Relaxed structures from a DFT study of these cases:
- an O vacancy with added N near the interface of amorphous HfO2 on amorphous InGa3Zn2O8
- an O vacancy near the interface of amorphous HfO2 on amorphous InGa3Zn2O8

They can include metastable forms and reference structures, such as a clean host or a free molecule. Learned potentials proposed many of the starting structures, and made any amorphous part.

A periodic cell (Ga30Hf40In10NO159Zn20, charge +1), relaxed in r2SCAN:
260
Lattice="11 0 0 0 11 0 0 0 25.96" pbc="T T T"
Ga 0.9 4.812 0.22
O 0.657 1.295 0.4
Ga 1.862 9.298 0.573
O 4.554 5.695 0.707
O 0.664 7.917 0.729
O 4.336 10.959 0.676
O 10.282 5.783 0.935
O 3.522 8.428 0.928
Zn 4.793 1.872 1
In 9.761 2.409 1.125
O 7.674 9.927 1.325
Zn 7.292 0.831 1.717
O 1.871 5.48 1.701
O 7.246 5.851 1.667
Zn 7.13 7.941 1.825
In 9.785 9.825 1.849
O 1.039 10.31 1.922
Ga 1.438 1.278 2.142
O 6.252 2.602 2.128
Zn 5.772 4.562 2.088
Ga 4.553 9.761 2.127
O 3.195 2.007 2.192
Ga 0.537 6.756 2.263
O 9.131 7.787 2.304
O 0.626 3.026 2.39
O 9.347 0.837 2.493
Ga 8.932 5.547 2.533
In 3.499 6.754 2.505
O 8.898 3.676 2.572
Zn 2.709 3.826 2.73
O 5.285 8.061 2.875
O 5.804 0.053 3.021
O 1.722 7.849 3.156
O 4.309 4.905 3.383
O 3.363 10.159 3.471
O 10.621 5.769 3.551
Zn 4.089 1 3.739
Zn 7.557 2.817 3.651
Ga 1.515 9.661 3.726
Ga 0.256 4.066 3.912
O 1.218 0.75 4.046
O 10.349 9.649 4
O 8.179 6.064 4.244
In 10.136 0.809 4.524
In 9.133 7.931 4.472
Ga 6.809 10.649 4.492
O 1.987 4.279 4.582
Ga 5.537 7.871 4.733
O 7.179 8.88 4.662
O 8.07 0.994 4.942
O 3.528 6.899 4.863
O 10.342 2.954 5.051
O 6.601 3.574 5.082
Ga 3.56 5.05 5.218
O 3.743 1.957 5.31
Ga 7.269 5.178 5.543
O 1.677 9.364 5.585
O 5.954 6.431 5.751
O 5.963 0.21 6.021
In 1.951 1.219 6.031
Ga 2.832 8.071 6.081
Zn 5.102 2.921 6.248
O 4.651 8.675 6.345
O 9.788 7.931 6.436
O 10.885 0.349 6.559
Zn 0.06 9.351 6.672
Ga 7.556 1.107 6.791
Ga 10.546 3.407 6.821
O 4.146 4.558 6.918
Ga 4.814 10.349 7.128
O 8.025 5.189 7.242
O 10.62 5.189 7.163
O 3.115 0.015 7.412
O 1.138 2.636 7.371
Zn 5.718 7.157 7.476
O 6.418 2.33 7.568
O 9.2 2.301 7.566
Ga 9.171 6.632 7.585
O 2.111 7.534 7.678
O 8.417 10.771 7.829
Zn 0.994 5.951 8.133
Ga 10.036 0.653 8.277
O 7.465 7.642 8.275
O 5.844 10.368 8.644
In 7.843 3.593 8.682
O 0.441 9.918 8.668
Ga 7.533 9.42 8.881
Ga 2.268 10.371 8.919
Zn 2.012 2.666 9
Ga 4.354 4.649 8.989
O 4.665 6.665 9.024
Zn 5.545 1.419 9.119
O 10.304 6.962 9.124
O 3.974 2.791 9.154
Ga 2.917 7.43 9.398
O 2.359 5.561 9.467
O 6.243 4.622 9.602
O 3.538 9.203 9.587
O 2.047 0.802 10.006
O 7.322 1.923 9.975
Ga 10.798 8.727 9.984
O 10.052 1.146 10.145
O 9.038 9.336 10.106
O 9.275 4.144 10.158
In 6.451 6.626 10.303
Ga 9.708 5.886 10.562
O 1.405 7.901 10.595
O 6.539 8.865 10.593
Ga 4.932 9.868 10.722
O 1.592 3.226 10.828
O 5.002 0.692 10.864
Ga 8.411 1.009 11.128
O 3.976 4.673 11.056
O 8.339 6.858 11.216
Zn 0.664 0.43 11.268
In 3.43 1.977 11.306
Ga 2.092 5.029 11.31
Zn 6.377 2.972 11.37
O 0.17 5.333 11.543
In 10.533 3.18 11.638
Ga 8.132 8.78 11.713
N 4.652 3.683 11.949
O 0.136 9.664 11.898
O 5.542 6.613 12.172
O 8.269 10.64 12.344
O 4.461 9.344 12.421
Ga 1.128 8.092 12.486
O 7.633 2.059 12.563
O 10.871 1.447 12.802
O 2.153 6.348 12.82
O 2.639 0.853 12.879
Ga 5.346 5.083 13.033
O 10.578 7.377 13.257
Zn 5.731 8.196 13.291
O 1.353 3.711 13.402
O 9.643 4.114 13.431
O 7.64 8.364 13.437
Zn 10.175 10.544 13.402
Zn 3.306 10.171 13.634
Hf 0.2 5.454 13.676
O 6.722 4.442 14.118
O 2.002 8.624 14.102
Hf 7.396 0.828 14.186
Hf 1.546 1.921 14.165
O 4.188 5.213 14.545
Zn 8.95 7.572 14.504
Hf 3.054 6.942 14.776
O 5.748 1.936 14.946
O 8.928 10.738 14.942
O 0.538 0.012 14.986
O 4.881 7.882 15.028
Hf 8.49 4.192 15.121
O 9.707 5.889 15.196
O 6.077 10.481 15.195
O 8.525 2.188 15.297
O 3.251 2.41 15.407
O 1.4 5.768 15.359
Hf 5.163 3.768 15.538
O 3.103 10.566 15.535
O 0.62 2.385 15.985
Hf 10.03 1.029 16.142
Hf 4.638 0.643 16.246
Hf 1.37 9.525 16.231
O 7.835 7.691 16.296
Hf 6.133 8.826 16.395
O 6.86 4.532 16.594
O 2.644 7.827 16.599
O 10.78 7.94 16.612
Hf 0.037 5.891 16.848
O 9.786 4.25 16.989
Hf 2.231 2.901 17.196
O 4.277 3.839 17.331
O 10.387 10.397 17.358
O 4.854 9.885 17.647
O 6.034 1.306 17.663
O 5.395 7.35 17.735
Hf 9.14 8.596 17.727
O 3.517 1.49 17.9
O 1.527 4.651 17.902
O 7.521 9.811 17.878
O 9.51 1.706 17.994
Hf 6.768 5.954 17.994
O 2.116 10.03 17.98
Hf 3.511 8.219 18.42
O 1.117 1.931 18.657
Hf 10.349 3.443 18.834
O 8.336 6.926 18.77
Hf 5.259 2.818 18.888
O 10.72 5.89 18.886
O 1.612 7.695 19.179
Hf 6.525 0.065 19.302
Hf 10.106 0.226 19.314
O 5.945 4.829 19.337
Hf 2.723 0.432 19.451
O 3.657 6.34 19.498
O 10.09 8.947 19.483
O 8.789 4.337 19.807
Hf 1.668 5.729 19.833
O 6.968 2.164 19.869
O 4.72 0.967 20.052
O 3.428 9.503 20.11
O 0.841 10.846 20.309
O 8.354 10.878 20.252
O 4.135 3.409 20.447
O 0.639 3.979 20.425
Hf 9.438 6.216 20.449
O 9.948 1.986 20.486
Hf 0.857 8.818 20.664
O 6.202 9.699 20.915
Hf 4.617 5.31 21.108
O 2.435 1.604 21.198
O 0.278 6.811 21.288
Hf 7.767 3.273 21.354
O 8.224 7.562 21.384
Hf 0.609 2.257 21.564
O 2.576 5.606 21.677
O 6.564 4.857 21.84
Hf 8.134 9.542 21.844
O 5.288 7.138 21.923
Hf 4.438 9.052 21.89
O 10.282 9.472 21.994
Hf 4.268 2.022 22.076
O 2.314 8.425 22.141
O 9.01 5.21 22.222
O 6.285 2.17 22.52
O 4.294 10.958 22.553
O 4.213 3.996 22.893
Hf 7.179 6.562 22.871
O 8.75 2.68 23.044
Hf 1.661 6.737 23.092
O 0.501 3.423 23.172
O 0.461 0.887 23.261
O 7.173 8.613 23.46
O 8.673 10.666 23.532
Hf 10.68 10.13 23.82
Hf 9.662 4.319 23.941
O 0.331 8.171 23.961
O 4.324 8.89 24.033
O 3.209 1.692 24.053
Hf 7.148 2.132 24.436
O 5.836 5.919 24.427
O 3.145 6.343 24.381
O 0.34 5.743 24.495
O 8.616 6.372 24.501
Hf 3.946 10.827 24.589
O 6.101 0.251 24.695
Hf 1.298 2.15 24.689
Hf 4.167 4.44 24.809
O 1.951 10.247 24.972
O 8.044 3.862 25.124
Hf 7.497 9.883 25.161
O 5.436 2.955 25.387
Hf 10.216 7.304 25.397
Hf 4.671 7.415 25.381
O 2.357 3.799 25.492
O 10.706 3.453 25.557
O 9.614 9.336 25.552
Zn 7.254 5.484 25.77
O 8.256 1.212 25.906
O 6.387 8.256 25.947

A periodic cell (Ga30Hf40In10NO159Zn20, charge -1), relaxed in r2SCAN:
260
Lattice="11 0 0 0 11 0 0 0 25.96" pbc="T T T"
O 6.318 8.362 0.014
Ga 0.888 4.836 0.199
O 0.65 1.323 0.376
Ga 1.834 9.332 0.554
O 4.534 5.734 0.736
O 4.289 10.981 0.655
O 0.598 7.993 0.792
O 3.478 8.448 0.911
Zn 4.776 1.88 0.996
O 10.288 5.813 0.957
In 9.744 2.439 1.102
O 7.702 9.949 1.337
Zn 7.292 0.85 1.715
O 1.851 5.49 1.689
O 7.203 5.854 1.714
Zn 7.102 7.957 1.801
In 9.793 9.822 1.839
O 1.04 10.346 1.925
Ga 1.409 1.288 2.133
O 6.243 2.615 2.13
Zn 5.731 4.567 2.096
Ga 4.523 9.768 2.087
O 3.167 2.018 2.179
Ga 0.523 6.757 2.276
O 9.07 7.777 2.329
O 0.594 3.027 2.395
O 9.35 0.864 2.477
Ga 8.912 5.594 2.548
In 3.481 6.76 2.47
O 8.913 3.709 2.586
Zn 2.643 3.829 2.708
O 5.251 8.073 2.857
O 5.777 0.06 2.973
O 1.715 7.856 3.153
O 4.255 4.891 3.371
O 3.355 10.152 3.463
Zn 7.56 2.841 3.64
O 10.605 5.782 3.57
Zn 4.039 0.991 3.724
Ga 1.509 9.671 3.727
Ga 0.179 4.056 3.918
O 10.309 9.654 3.979
O 1.201 0.756 4.057
O 8.178 6.062 4.289
In 10.11 0.806 4.52
In 9.08 7.955 4.49
Ga 6.764 10.667 4.458
O 1.92 4.262 4.568
Ga 5.475 7.892 4.71
O 7.124 8.9 4.669
O 8.034 0.999 4.928
O 3.476 6.887 4.857
O 10.318 2.941 5.095
O 6.585 3.59 5.063
Ga 3.489 5.042 5.162
O 3.686 1.986 5.265
Ga 7.227 5.196 5.564
O 1.618 9.328 5.571
O 5.904 6.447 5.721
O 5.87 0.265 5.942
In 1.895 1.309 6.052
Ga 2.757 8.033 6.087
Zn 5.087 2.894 6.164
O 4.572 8.704 6.297
O 9.742 7.92 6.448
O 10.838 0.355 6.547
Zn 0.033 9.332 6.69
Ga 7.486 1.099 6.777
O 4.089 4.518 6.83
Ga 10.518 3.373 6.889
Ga 4.727 10.394 7.071
O 10.527 5.165 7.209
O 7.939 5.192 7.281
O 3.026 0.031 7.383
Zn 5.635 7.242 7.417
O 6.349 2.331 7.545
O 1.124 2.648 7.457
O 9.125 2.319 7.619
Ga 9.104 6.631 7.605
O 1.992 7.485 7.658
O 8.36 10.754 7.766
Ga 9.979 0.622 8.249
Zn 0.906 5.893 8.187
O 7.39 7.67 8.208
O 5.807 10.424 8.529
O 0.351 9.874 8.645
In 7.696 3.605 8.715
Ga 4.215 4.687 8.758
Ga 7.429 9.442 8.833
O 4.504 6.683 8.872
Ga 2.186 10.387 8.915
Zn 5.465 1.496 9.113
Zn 1.948 2.553 9.226
O 10.159 6.927 9.187
O 3.894 2.907 9.258
Ga 2.797 7.422 9.398
O 6.02 4.69 9.49
O 2.303 5.513 9.485
O 3.464 9.189 9.512
O 1.991 0.765 10.03
Ga 10.684 8.748 10.014
O 9.922 0.989 10.089
O 7.161 2.042 10.081
O 8.896 9.372 10.136
In 6.318 6.661 10.163
O 8.757 4.21 10.536
O 6.368 8.849 10.461
O 0.774 3.322 10.561
O 1.323 7.928 10.568
O 4.874 0.651 10.716
Ga 9.5 5.91 10.666
Ga 4.795 9.855 10.701
Ga 8.286 0.912 10.983
Zn 0.574 0.547 11.21
Ga 1.664 4.843 11.22
O 8.12 6.924 11.193
In 4.206 2.328 11.631
O 3.341 4.253 11.603
Zn 7.204 3.481 11.684
O 10.964 5.566 11.67
Ga 7.88 8.84 11.686
O 0.058 9.668 11.839
O 5.159 6.689 11.886
In 10.254 3.124 12.022
O 7.581 10.712 12.195
O 4.398 9.371 12.411
O 8.423 2.053 12.499
Ga 4.71 5.074 12.497
Ga 1.117 8.141 12.493
N 5.684 3.494 12.82
O 3.025 1.194 12.939
O 0.122 1.31 12.942
O 2.039 6.491 12.856
Zn 5.631 8.084 13.2
O 1.16 3.827 13.265
O 7.532 8.3 13.392
O 10.565 7.555 13.477
Zn 10.334 10.445 13.453
Zn 3.375 10.358 13.603
O 9.555 4.332 13.65
Hf 0.167 5.615 13.815
Hf 7.388 0.854 14.057
Hf 1.734 2.152 14.072
O 2.088 8.749 14.085
O 4.234 5.347 14.306
Zn 8.947 7.661 14.522
Hf 3.092 6.962 14.655
O 8.834 10.714 14.709
O 5.71 1.823 14.967
O 4.866 7.941 14.971
Hf 5.211 3.774 15.114
O 6.161 10.446 15.241
O 0.256 10.521 15.151
O 8.544 2.163 15.277
O 1.59 5.706 15.3
O 3.136 2.964 15.442
O 6.971 4.883 15.457
O 3.043 10.855 15.458
Hf 8.815 4.19 15.589
O 9.999 5.912 15.589
O 0.678 1.939 15.793
Hf 9.954 0.85 16.078
Hf 1.527 9.436 16.149
O 7.99 7.827 16.173
Hf 4.747 0.548 16.3
Hf 6.171 8.714 16.367
O 2.636 7.653 16.597
O 10.934 8.074 16.783
O 10.993 4.026 16.979
Hf 0.602 6.144 17.009
O 5.311 3.943 17.145
Hf 1.881 2.988 17.159
O 4.758 9.758 17.512
O 9.943 10.393 17.543
O 8.412 4.318 17.588
O 5.442 7.172 17.59
O 6.063 1.155 17.731
O 3.521 1.773 17.845
Hf 6.753 5.556 17.804
Hf 9.081 8.471 17.809
O 9.545 1.843 17.868
O 2.125 10.06 17.92
O 2.16 4.847 17.991
O 7.348 9.58 18.026
Hf 3.629 8.091 18.399
O 1.064 1.746 18.62
O 8.171 6.802 18.706
Hf 5.28 2.781 18.835
Hf 10.038 3.651 18.789
O 10.73 5.76 18.863
O 1.66 7.55 19.054
Hf 10.16 0.464 19.241
Hf 2.689 0.469 19.326
Hf 6.558 10.991 19.352
O 6.075 4.731 19.459
O 3.825 6.428 19.65
O 10.092 8.39 19.595
O 6.969 2.091 19.863
Hf 1.777 5.636 19.891
O 4.669 0.921 20.011
O 3.448 9.423 20.037
O 8.815 4.493 20.166
O 0.812 10.735 20.195
O 8.463 10.81 20.175
O 0.718 3.916 20.279
O 4.17 3.415 20.434
Hf 9.431 6.441 20.413
O 9.863 2.102 20.469
Hf 0.893 8.735 20.555
O 6.219 9.767 21.014
O 2.369 1.591 21.143
Hf 4.731 5.306 21.157
Hf 7.671 3.266 21.322
O 0.38 6.745 21.29
O 8.089 7.659 21.352
Hf 0.574 2.341 21.508
O 2.655 5.564 21.729
Hf 4.409 9.031 21.851
Hf 8.173 9.599 21.857
Hf 4.218 1.994 22.009
O 6.624 4.877 21.991
O 5.318 7.164 22.004
O 10.312 9.448 21.979
O 2.311 8.41 22.104
O 9.106 5.599 22.415
O 6.235 2.13 22.522
O 4.227 10.944 22.521
O 4.237 3.959 22.904
Hf 7.25 6.635 22.937
O 8.709 2.789 22.994
O 0.475 3.486 23.13
Hf 1.651 6.738 23.063
O 0.444 0.934 23.229
O 7.266 8.666 23.531
O 8.716 10.74 23.529
Hf 10.718 10.149 23.784
Hf 9.646 4.387 23.914
O 3.177 1.696 24.028
O 0.355 8.183 23.972
O 4.298 8.904 24.016
Hf 7.111 2.176 24.417
O 3.13 6.346 24.393
O 0.335 5.773 24.515
O 5.821 5.944 24.472
Hf 3.933 10.841 24.553
O 6.084 0.278 24.685
Hf 1.275 2.177 24.656
O 8.543 6.469 24.694
Hf 4.156 4.467 24.786
O 1.92 10.264 24.945
O 8.04 3.886 25.121
Hf 7.521 9.946 25.169
O 5.426 2.981 25.403
Hf 10.219 7.339 25.403
Hf 4.658 7.44 25.361
O 10.691 3.484 25.539
O 2.346 3.815 25.474
O 9.637 9.39 25.543
Zn 7.218 5.468 25.819
O 8.221 1.24 25.893

A periodic cell (Ga30Hf40In10NO159Zn20, net moment 1 μB), relaxed in r2SCAN:
260
Lattice="11 0 0 0 11 0 0 0 25.96" pbc="T T T"
O 6.315 8.387 0.026
Ga 0.88 4.849 0.211
O 0.636 1.326 0.359
Ga 1.834 9.341 0.551
O 4.525 5.744 0.741
O 4.286 10.985 0.657
O 0.611 7.991 0.787
O 3.475 8.456 0.921
Zn 4.777 1.885 0.996
O 10.282 5.823 0.959
In 9.735 2.446 1.092
O 7.704 9.96 1.351
Zn 7.29 0.86 1.726
O 1.847 5.501 1.701
O 7.199 5.868 1.719
Zn 7.107 7.97 1.808
In 9.793 9.835 1.841
O 1.034 10.354 1.915
Ga 1.404 1.294 2.115
O 6.241 2.615 2.137
Zn 5.737 4.57 2.104
Ga 4.52 9.767 2.089
O 3.162 2.021 2.169
Ga 0.518 6.77 2.282
O 9.083 7.786 2.324
O 0.594 3.035 2.375
O 9.351 0.875 2.477
Ga 8.912 5.601 2.542
In 3.477 6.764 2.484
O 8.911 3.718 2.574
Zn 2.642 3.831 2.7
O 5.251 8.071 2.864
O 5.775 0.056 2.974
O 1.706 7.864 3.168
O 4.257 4.882 3.371
O 3.35 10.156 3.458
Zn 7.574 2.842 3.638
O 10.602 5.788 3.574
Zn 4.043 0.995 3.703
Ga 1.504 9.681 3.721
Ga 0.18 4.057 3.9
O 1.198 0.759 4.044
O 10.326 9.654 3.98
O 8.173 6.072 4.282
Ga 6.77 10.652 4.448
In 10.114 0.803 4.516
In 9.107 7.95 4.49
O 1.917 4.249 4.567
Ga 5.504 7.881 4.709
O 7.145 8.889 4.665
O 8.043 0.977 4.928
O 3.47 6.869 4.854
O 10.298 2.94 5.061
O 6.6 3.575 5.068
Ga 3.488 5.025 5.159
O 3.694 1.958 5.264
Ga 7.229 5.191 5.549
O 1.648 9.364 5.578
O 5.9 6.433 5.725
O 5.886 0.238 5.945
In 1.915 1.244 6.034
Ga 2.771 8.04 6.062
Zn 5.1 2.862 6.151
O 4.587 8.686 6.295
O 10.851 0.334 6.55
O 9.771 7.913 6.453
Zn 0.063 9.323 6.706
Ga 7.499 1.062 6.771
Ga 10.523 3.362 6.844
O 4.101 4.49 6.823
Ga 4.748 10.369 7.072
O 10.529 5.149 7.186
O 7.949 5.182 7.263
O 3.063 0.033 7.418
O 1.128 2.629 7.395
Zn 5.644 7.228 7.425
O 6.354 2.294 7.541
O 9.148 2.297 7.591
Ga 9.114 6.621 7.598
O 2.019 7.492 7.645
O 8.381 10.732 7.78
Zn 0.922 5.915 8.105
Ga 9.994 0.617 8.243
O 7.41 7.635 8.213
O 5.836 10.36 8.528
In 7.724 3.58 8.655
Ga 4.233 4.649 8.732
O 0.417 9.878 8.674
Ga 7.465 9.4 8.841
O 4.526 6.649 8.89
Ga 2.238 10.396 8.956
Zn 5.565 1.399 9.121
Zn 1.894 2.537 9.138
O 3.865 2.866 9.234
O 10.187 6.909 9.175
O 2.306 5.483 9.421
Ga 2.815 7.404 9.385
O 6.035 4.629 9.481
O 3.486 9.166 9.546
O 7.274 1.953 9.998
Ga 10.727 8.73 10.017
O 2.093 0.793 10.092
O 9.991 0.959 10.09
O 8.932 9.336 10.142
In 6.338 6.602 10.176
O 8.793 4.18 10.483
O 6.405 8.793 10.485
O 0.785 3.265 10.55
Ga 9.53 5.88 10.642
O 1.348 7.878 10.575
O 4.969 0.593 10.744
Ga 4.837 9.797 10.727
Ga 8.354 0.849 10.978
Ga 1.639 4.831 11.104
Zn 0.624 0.524 11.233
O 8.147 6.875 11.195
In 3.896 2.19 11.398
Zn 7.223 3.399 11.523
O 3.27 4.211 11.595
O 10.998 5.531 11.653
Ga 7.926 8.777 11.703
O 0.105 9.653 11.843
O 5.204 6.589 11.918
In 10.264 3.091 12.025
O 7.688 10.656 12.211
N 5.559 3.377 12.395
O 4.436 9.31 12.438
O 8.379 2.051 12.479
Ga 4.604 5.023 12.521
Ga 1.139 8.12 12.505
O 2.961 1.126 12.919
O 0.083 1.286 12.946
O 2.075 6.485 12.885
Zn 5.672 8.002 13.213
O 1.161 3.759 13.327
O 7.568 8.248 13.417
O 10.584 7.526 13.459
Zn 10.317 10.401 13.457
O 9.576 4.321 13.611
Zn 3.397 10.319 13.604
Hf 0.207 5.58 13.803
Hf 7.399 0.827 14.045
Hf 1.711 2.077 14.12
O 2.101 8.742 14.112
O 4.211 5.284 14.313
Zn 8.968 7.582 14.564
Hf 3.099 6.966 14.683
O 8.825 10.688 14.74
O 5.691 1.902 14.856
O 4.901 7.896 14.988
O 6.929 4.697 15.099
O 0.264 10.548 15.141
O 6.134 10.486 15.226
O 8.534 2.141 15.262
Hf 5.136 3.788 15.286
O 1.597 5.71 15.32
O 3.024 10.894 15.443
O 3.109 2.918 15.5
Hf 8.752 4.175 15.502
O 9.983 5.901 15.544
O 0.639 1.951 15.838
Hf 9.936 0.852 16.092
O 7.98 7.798 16.225
Hf 1.515 9.451 16.161
Hf 4.732 0.573 16.28
Hf 6.179 8.738 16.373
O 2.643 7.685 16.607
O 10.912 8.086 16.771
O 10.964 4.051 17.004
Hf 0.559 6.141 17.002
Hf 1.835 3.005 17.201
O 5.319 4.063 17.215
O 8.328 4.423 17.499
O 4.747 9.801 17.48
O 5.447 7.234 17.64
O 9.969 10.421 17.568
O 6.03 1.212 17.714
Hf 9.092 8.522 17.828
O 3.501 1.826 17.886
O 9.501 1.88 17.871
O 2.124 10.093 17.921
O 2.134 4.882 17.995
Hf 6.766 5.671 18.012
O 7.354 9.643 17.997
Hf 3.61 8.129 18.422
O 1.032 1.759 18.645
Hf 9.972 3.703 18.781
O 8.145 6.902 18.801
Hf 5.252 2.806 18.881
O 10.685 5.812 18.856
O 1.651 7.594 19.072
Hf 2.682 0.496 19.346
Hf 10.153 0.52 19.258
Hf 6.557 0.034 19.352
O 6.053 4.766 19.567
O 10.09 8.428 19.612
O 3.808 6.455 19.673
O 6.955 2.135 19.863
Hf 1.764 5.679 19.895
O 4.67 0.953 20.017
O 3.447 9.468 20.042
O 8.737 4.558 20.123
O 0.801 10.771 20.211
O 8.454 10.848 20.18
O 0.669 3.962 20.253
O 9.829 2.163 20.475
O 4.149 3.441 20.466
Hf 9.445 6.477 20.459
Hf 0.883 8.777 20.579
O 6.217 9.795 20.999
O 2.358 1.632 21.148
Hf 4.698 5.332 21.225
Hf 7.655 3.307 21.346
O 0.377 6.78 21.302
O 8.104 7.691 21.392
Hf 0.56 2.39 21.502
O 2.624 5.575 21.741
Hf 4.407 9.06 21.861
Hf 8.165 9.636 21.873
Hf 4.201 2.023 22.042
O 5.315 7.192 22.018
O 10.306 9.482 21.991
O 6.607 4.899 22.052
O 2.316 8.433 22.109
O 9.102 5.593 22.403
O 6.225 2.16 22.522
O 4.223 10.97 22.526
O 4.22 3.988 22.933
O 8.694 2.814 23.008
Hf 7.245 6.662 22.958
O 0.467 3.518 23.125
Hf 1.647 6.764 23.085
O 0.435 0.964 23.221
O 7.254 8.7 23.544
O 8.712 10.77 23.541
Hf 10.716 10.18 23.798
Hf 9.636 4.41 23.933
O 3.171 1.715 24.033
O 0.343 8.205 23.974
O 4.298 8.925 24.021
Hf 7.104 2.193 24.426
O 3.128 6.371 24.401
O 0.331 5.794 24.523
O 5.819 5.973 24.49
Hf 3.927 10.859 24.562
O 6.074 0.302 24.686
Hf 1.265 2.2 24.651
O 8.549 6.467 24.689
Hf 4.148 4.492 24.826
O 1.915 10.274 24.941
O 8.042 3.891 25.151
Hf 7.516 9.976 25.184
O 5.421 2.999 25.412
Hf 10.215 7.361 25.412
Hf 4.658 7.466 25.372
O 10.69 3.497 25.536
O 2.338 3.831 25.487
O 9.635 9.408 25.551
Zn 7.213 5.477 25.826
O 8.21 1.241 25.895
